Relaxed crystal structures

Rb2K2ZrPo4 (P4/nmm), relaxed in r2SCAN:
{"group": "P4/nmm", "origin": 2, "cell": {"a": 5.899, "c": 21.514}, "sites": [["Rb", "2c", 0.25, 0.25, 0.0245], ["Rb", "2c", 0.25, 0.25, 0.2378], ["K", "4f", 0.75, 0.25, 0.4083], ["Zr", "2c", 0.25, 0.25, 0.8389], ["Po", "2c", 0.25, 0.25, 0.4937], ["Po", "2c", 0.25, 0.25, 0.7085], ["Po", "4f", 0.75, 0.25, 0.1261]]}

Rb2K2ZrPo4 (P-42c), relaxed in r2SCAN:
{"group": "P-42c", "cell": {"a": 15.082, "c": 15.063}, "sites": [["Zr", "2d", 0, 0.5, 0.25], ["Zr", "2e", 0, 0, 0], ["Zr", "4h", 0.5, 0.2508, 0.25], ["Po", "8n", 0.6053, 0.1093, 0.8598], ["Po", "8n", 0.6015, 0.3554, 0.1325], ["Po", "8n", 0.8799, 0.1006, 0.1024], ["Po", "8n", 0.8558, 0.3856, 0.8519], ["Rb", "8n", 0.8495, 0.3494, 0.0992], ["Rb", "8n", 0.8495, 0.1364, 0.8422], ["K", "8n", 0.5922, 0.353, 0.8849], ["K", "8n", 0.6332, 0.093, 0.1025]]}

Rb2K2ZrPo4 (P-4), relaxed in r2SCAN:
{"group": "P-4", "cell": {"a": 9.849, "c": 8.902}, "sites": [["Zr", "1a", 0, 0, 0], ["Zr", "1d", 0.5, 0.5, 0.5], ["Po", "4h", 0.089, 0.2208, 0.1808], ["Po", "4h", 0.4138, 0.7296, 0.331], ["Rb", "4h", 0.8006, 0.4219, 0.0381], ["K", "4h", 0.7003, 0.9151, 0.4683]]}

Rb2K2ZrPo4 (Pmmn), relaxed in r2SCAN:
{"group": "Pmmn", "origin": 1, "cell": {"a": 10.402, "b": 10.47, "c": 7.89}, "sites": [["Zr", "2a", 0, 0, 0.2532], ["Po", "4e", 0, 0.2213, 0.4564], ["Po", "4f", 0.226, 0, 0.0542], ["K", "4e", 0, 0.2704, 0.9201], ["Rb", "4f", 0.2779, 0, 0.5846]]}

Rb2K2ZrPo4 (I41/acd), relaxed in r2SCAN:
{"group": "I4_1/acd", "origin": 2, "cell": {"a": 12.846, "c": 20.714}, "sites": [["Zr", "8a", 0, 0.25, 0.375], ["Po", "32g", 0.1549, 0.3478, 0.3003], ["Rb", "16e", 0.1035, 0, 0.25], ["K", "16f", 0.1486, 0.3986, 0.125]]}

HeRb2K2ZrPo4 (I41/acd), no spin, relaxed in r2SCAN:
{"group": "I4_1/acd", "origin": 2, "cell": {"a": 12.896, "c": 20.706}, "sites": [["Zr", "8a", 0, 0.25, 0.375], ["Po", "32g", 0.1546, 0.3467, 0.3001], ["Rb", "16e", 0.1024, 0, 0.25], ["K", "16f", 0.1527, 0.4027, 0.125], ["He", "8b", 0, 0.25, 0.125]]}

Rb2K2ZrPo4 (C2/c), relaxed in r2SCAN:
{"group": "C2/c", "cell": {"a": 16.433, "b": 7.693, "c": 15.077, "beta": 116.12}, "sites": [["Zr", "4e", 0, 0.2693, 0.25], ["Po", "8f", 0.1081, 0.4768, 0.4137], ["Po", "8f", 0.117, 0.0611, 0.2025], ["Rb", "8f", 0.1383, 0.957, 0.4665], ["K", "8f", 0.1365, 0.5863, 0.1709]]}

Rb2K2ZrPo4 (P23), relaxed in r2SCAN:
{"group": "P23", "cell": {"a": 15.07}, "sites": [["Zr", "1a", 0, 0, 0], ["Zr", "1b", 0.5, 0.5, 0.5], ["Zr", "6h", 0.2547, 0.5, 0], ["Po", "4e", 0.1077, 0.1077, 0.1077], ["Po", "4e", 0.6083, 0.6083, 0.6083], ["Po", "12j", 0.1033, 0.3608, 0.3869], ["Po", "12j", 0.8471, 0.607, 0.8836], ["Rb", "4e", 0.3505, 0.3505, 0.3505], ["K", "4e", 0.8516, 0.8516, 0.8516], ["Rb", "12j", 0.3534, 0.1372, 0.0911], ["K", "12j", 0.6363, 0.8498, 0.5947]]}

Rb2K2ZrPo4 (Pnma), relaxed in r2SCAN:
{"group": "Pnma", "cell": {"a": 16.339, "b": 10.828, "c": 9.452}, "sites": [["Zr", "4c", 0.1524, 0.25, 0.2787], ["Po", "4c", 0.2033, 0.25, 0.5646], ["Po", "4c", 0.3012, 0.25, 0.1312], ["Po", "8d", 0.0612, 0.0331, 0.2201], ["Rb", "8d", 0.2974, 0.9619, 0.3712], ["K", "4c", 0.9816, 0.25, 0.5521], ["K", "4c", -0.0699, 0.25, 1.0238]]}

Rb2K2ZrPo4 (P21/c), relaxed in r2SCAN:
{"group": "P2_1/c", "cell": {"a": 13.944, "b": 8.718, "c": 14.327, "beta": 101.72}, "sites": [["Zr", "4e", 0.2478, 0.4305, 0.1319], ["Po", "4e", 0.4051, 0.4128, 0.2904], ["Po", "4e", 0.1887, 0.1282, 0.0729], ["Po", "4e", 0.3129, 0.5928, 0.985], ["Po", "4e", 0.092, 0.5877, 0.1869], ["Rb", "4e", 0.3343, 0.8419, 0.2265], ["Rb", "4e", 0.1604, 0.214, 0.333], ["K", "4e", 0.453, 0.2277, 0.0355], ["K", "4e", 0.0691, 0.7346, 0.4423]]}

Rb2K2ZrPo4 (Pbcn), relaxed in r2SCAN:
{"group": "Pbcn", "cell": {"a": 7.675, "b": 15.098, "c": 14.759}, "sites": [["Zr", "4c", 0, 0.128, 0.25], ["Po", "8d", 0.2079, 0.2346, 0.3641], ["Po", "8d", 0.7904, 0.0205, 0.3618], ["K", "8d", 0.679, 0.2743, 0.3858], ["Rb", "8d", 0.3062, 0.9785, 0.389]]}

Rb2K2ZrPo4 (Pnma), relaxed in r2SCAN:
{"group": "Pnma", "cell": {"a": 16.637, "b": 11.306, "c": 9.285}, "sites": [["Rb", "4a", 0, 0, 0], ["Rb", "4c", 0.0713, 0.25, 0.4844], ["K", "8d", 0.2303, 0.5507, 0.3476], ["Zr", "4c", 0.3252, 0.25, 0.2396], ["Po", "4c", 0.1683, 0.25, 0.1158], ["Po", "4c", 0.317, 0.25, 0.5441], ["Po", "8d", 0.0935, 0.546, 0.6458]]}

Rb2K2ZrPo4 (Pnma), relaxed in r2SCAN+rVV10:
{"group": "Pnma", "cell": {"a": 16.249, "b": 11.195, "c": 9.235}, "sites": [["Rb", "4a", 0, 0, 0], ["Rb", "4c", 0.0724, 0.25, 0.4878], ["K", "8d", 0.2284, 0.5508, 0.3469], ["Zr", "4c", 0.3251, 0.25, 0.24], ["Po", "4c", 0.1652, 0.25, 0.1143], ["Po", "4c", 0.3174, 0.25, 0.5459], ["Po", "8d", 0.0917, 0.5446, 0.6463]]}

Rb2K2ZrPo4 (P212121), relaxed in r2SCAN+rVV10:
{"group": "P2_12_12_1", "cell": {"a": 9.504, "b": 9.724, "c": 16.53}, "sites": [["Rb", "4a", 0.1158, 0.0124, 0.4014], ["Rb", "4a", 0.2442, 0.3228, 0.6613], ["K", "4a", 0.0476, 0.6659, 0.6297], ["K", "4a", 0.076, 0.09, 0.1136], ["Zr", "4a", 0.1528, 0.5812, 0.8768], ["Po", "4a", 0.07, 0.8035, 0.9749], ["Po", "4a", 0.088, 0.9932, 0.7089], ["Po", "4a", 0.1248, 0.3543, 0.2665], ["Po", "4a", 0.2217, 0.3453, 0.9708]]}
